Relaxed point defects in Ti4NC3 (Pm-3m)

Each is one defect in a periodic cell, named by the atoms that it adds and removes. Nearby atoms may have rearranged, and its site needn't be the most stable one. Unless it was free, the lattice is the bulk crystal's, which may come from another functional.

Cu in place of one Ti atom (C27CuN9Ti35), relaxed in r2SCAN:
72
Lattice="0 -4.3011 -8.6023 -8.6023 0 4.3011 -4.3011 8.6023 0" pbc="T T T"
Ti -2.151 0.003 -8.593
Ti -2.147 -2.151 -6.45
Ti -4.298 0.002 -6.45
C -2.145 0.002 -6.456
Ti -6.448 2.154 -6.451
C -4.293 2.163 -6.461
C -6.448 4.303 -6.45
Ti -4.298 4.304 -6.493
C -4.302 -2.159 -6.44
C -6.45 0.002 -6.445
Ti -8.599 4.302 -6.408
Ti -8.612 -2.192 -4.302
C -6.448 -2.151 -4.299
Ti -4.283 -2.181 -4.302
C -2.134 -2.144 -4.302
N -8.599 0.002 -4.3
Ti -6.445 0.001 -4.308
N -4.297 -0.001 -4.302
Ti -2.14 0.008 -4.312
C -6.435 2.139 -4.299
C -10.75 2.155 -4.301
Ti -8.586 2.196 -4.298
Ti -4.279 2.165 -4.307
Cu -10.749 4.303 -4.3
N -8.448 4.301 -4.299
Ti -6.396 4.311 -4.297
N -4.278 4.305 -4.302
C -8.595 -2.158 -2.162
Ti -6.447 -2.177 -2.181
Ti -8.601 0.003 -2.175
Ti -4.309 -0.004 -2.174
C -2.162 0.002 -2.156
Ti -10.746 2.181 -2.174
C -8.597 2.163 -2.159
Ti -6.44 2.155 -2.151
C -10.743 4.302 -2.156
Ti -8.582 4.303 -2.178
C -8.601 6.443 -2.16
C -6.45 0 -2.146
Ti -2.155 2.15 -2.148
C -4.298 2.153 -2.149
C -6.434 4.303 -2.143
Ti -4.287 4.309 -2.125
Ti -6.448 6.454 -2.149
C -4.296 6.464 -2.138
Ti -8.582 -2.142 -0.001
N -8.6 0.002 0
Ti -6.46 -0.006 -0.009
N -4.318 0.001 0.004
Ti -2.199 -0.006 -0.001
N -0.147 0.004 0
Ti -4.316 2.14 0.008
C -10.747 2.154 -0.001
Ti -8.599 2.153 0.001
C -6.451 2.151 0.004
C -2.161 2.166 0
Ti -10.738 4.311 0.012
N -8.597 4.303 0.003
Ti -6.456 4.297 0.014
N -4.298 4.306 0.004
Ti -8.616 6.447 0.003
C -6.462 6.449 0.003
C -10.749 6.454 0.001
Ti -4.313 6.486 0.003
C -10.747 4.305 2.148
Ti -8.615 0.002 2.181
C -6.454 0.003 2.158
C -8.6 2.142 2.161
Ti -6.452 2.124 2.177
Ti -8.597 4.302 2.177
Ti -10.75 6.482 2.183
C -8.602 6.463 2.164

Cu in place of one C atom (C26CuN9Ti36), relaxed in r2SCAN:
72
Lattice="0 -4.3011 -8.6023 -8.6023 0 4.3011 -4.3011 8.6023 0" pbc="T T T"
C -4.325 -2.155 -6.454
Ti -2.332 -2.149 -6.456
Ti -4.318 0.008 -6.455
C -2.147 -0.007 -6.452
Ti -4.307 4.112 -6.458
C -6.447 4.304 -6.452
Ti -6.47 2.132 -6.449
C -4.302 2.125 -6.448
Ti -8.601 -2.145 -4.493
Ti -4.301 -2.151 -4.301
C -2.144 -2.151 -4.304
C -6.458 -2.15 -4.298
Ti -10.737 -0.01 -4.294
N -8.601 0.009 -4.31
Ti -6.46 -0.008 -4.291
N -4.302 0 -4.298
Ti -2.144 -0.01 -4.308
C -10.752 2.149 -4.305
Ti -4.306 2.13 -4.288
Ti -8.598 2.171 -4.315
C -6.452 2.151 -4.301
C -2.151 2.152 -4.298
Ti -10.759 4.311 -4.294
N -8.601 4.301 -4.304
Ti -6.443 4.309 -4.311
N -4.302 4.292 -4.292
Ti -4.302 6.447 -4.109
Cu -8.602 -2.151 -2.151
C -2.153 0.001 -2.15
C -4.301 2.148 -2.151
Ti -10.753 2.151 -2.151
C -8.602 2.176 -2.154
Ti -6.433 2.169 -2.153
Ti -2.17 2.154 -2.172
C -10.757 4.308 -2.15
Ti -6.27 -2.152 -2.146
C -6.456 -0.003 -2.15
Ti -4.282 0.02 -2.148
Ti -8.597 0.189 -2.144
Ti -8.585 4.293 -2.147
C -6.451 4.3 -2.148
Ti -4.3 4.288 -2.13
C -8.579 6.456 -2.149
Ti -6.464 6.452 -2.13
C -4.298 6.45 -2.126
N -8.602 0.007 0.003
Ti -6.453 -0.01 -0.008
N -4.301 0 0
Ti -2.149 0.01 0.008
Ti -8.601 2.174 0.004
C -6.452 2.154 0
Ti -4.317 2.155 -0.021
C -2.148 2.15 0.001
Ti -10.768 4.311 -0.007
N -8.598 4.306 -0.001
Ti -6.452 4.301 0
N -4.306 4.297 0.001
Ti -8.586 6.447 0.021
C -6.451 6.448 0
Ti -4.302 6.428 -0.004
C -10.755 6.452 -0.001
N -4.301 8.596 -0.003
C -8.605 2.152 2.126
Ti -6.44 2.15 2.13
Ti -8.604 4.314 2.13
C -6.453 4.302 2.148
Ti -8.622 8.582 2.148
Ti -8.602 0 2.151
C -6.449 -0.001 2.15
C -10.753 4.301 2.151
Ti -10.733 6.448 2.172
C -8.603 6.455 2.151

Cu in place of one N atom (C27CuN8Ti36), relaxed in r2SCAN:
72
Lattice="0 -4.3011 -8.6023 -8.6023 0 4.3011 -4.3011 8.6023 0" pbc="T T T"
Ti -4.298 -4.299 -6.45
Ti -2.142 -2.154 -6.456
C -6.448 0.002 -6.451
Ti -6.442 2.157 -6.461
C -4.298 -2.144 -6.448
Ti -4.3 -0.01 -6.422
C -2.149 0.003 -6.446
C -4.298 2.148 -6.447
C -6.449 4.303 -6.448
Ti -4.301 4.299 -6.234
Cu -8.6 -4.3 -4.3
C -6.443 -2.145 -4.299
Ti -4.286 -2.12 -4.298
C -2.152 -2.146 -4.299
Ti -8.595 -1.932 -4.296
Ti -10.749 0.002 -4.3
N -8.597 0.033 -4.302
Ti -6.427 0.016 -4.296
N -4.297 0.001 -4.301
Ti -2.176 0.004 -4.311
Ti -8.584 2.123 -4.297
Ti -4.301 2.131 -4.286
C -10.747 2.151 -4.299
C -6.449 2.151 -4.297
Ti -10.534 4.299 -4.296
N -8.567 4.306 -4.298
Ti -6.478 4.3 -4.285
N -4.295 4.301 -4.269
Ti -6.452 -2.158 -2.155
Ti -4.312 0.006 -2.171
C -2.151 0.003 -2.154
Ti -10.759 2.159 -2.154
C -4.3 2.153 -2.151
C -6.45 4.301 -2.15
Ti -4.301 4.288 -2.179
C -4.298 6.451 -2.15
C -8.598 -2.146 -2.148
C -4.297 -2.149 -2.149
Ti -8.596 0.016 -2.119
C -6.447 0.004 -2.149
Ti -2.137 2.146 -2.145
C -8.596 2.152 -2.148
Ti -6.448 2.152 -2.149
C -10.746 4.302 -2.144
Ti -8.585 4.299 -2.128
Ti -6.444 6.464 -2.143
Ti -8.599 -2.149 0.001
N -8.601 0.004 -0.03
Ti -6.418 0.005 -0.013
N -4.329 0 -0.001
Ti -2.364 0.006 -0.002
C -10.749 2.152 0.001
Ti -8.595 2.174 -0.013
C -6.448 2.154 -0.001
Ti -4.312 2.183 -0.002
C -2.149 2.153 0.001
Ti -10.721 4.301 0.013
N -8.6 4.304 0.002
Ti -6.47 4.289 -0.003
N -4.3 4.272 0.004
Ti -4.301 6.236 -0.003
Ti -8.61 6.425 -0.001
C -10.744 6.452 0
C -6.453 6.45 0
Ti -8.595 0.006 1.935
C -6.447 0.003 2.149
C -8.598 2.157 2.148
C -10.747 4.302 2.147
Ti -8.597 4.315 2.123
C -8.598 6.449 2.15
Ti -6.454 2.148 2.162
Ti -10.755 6.459 2.157
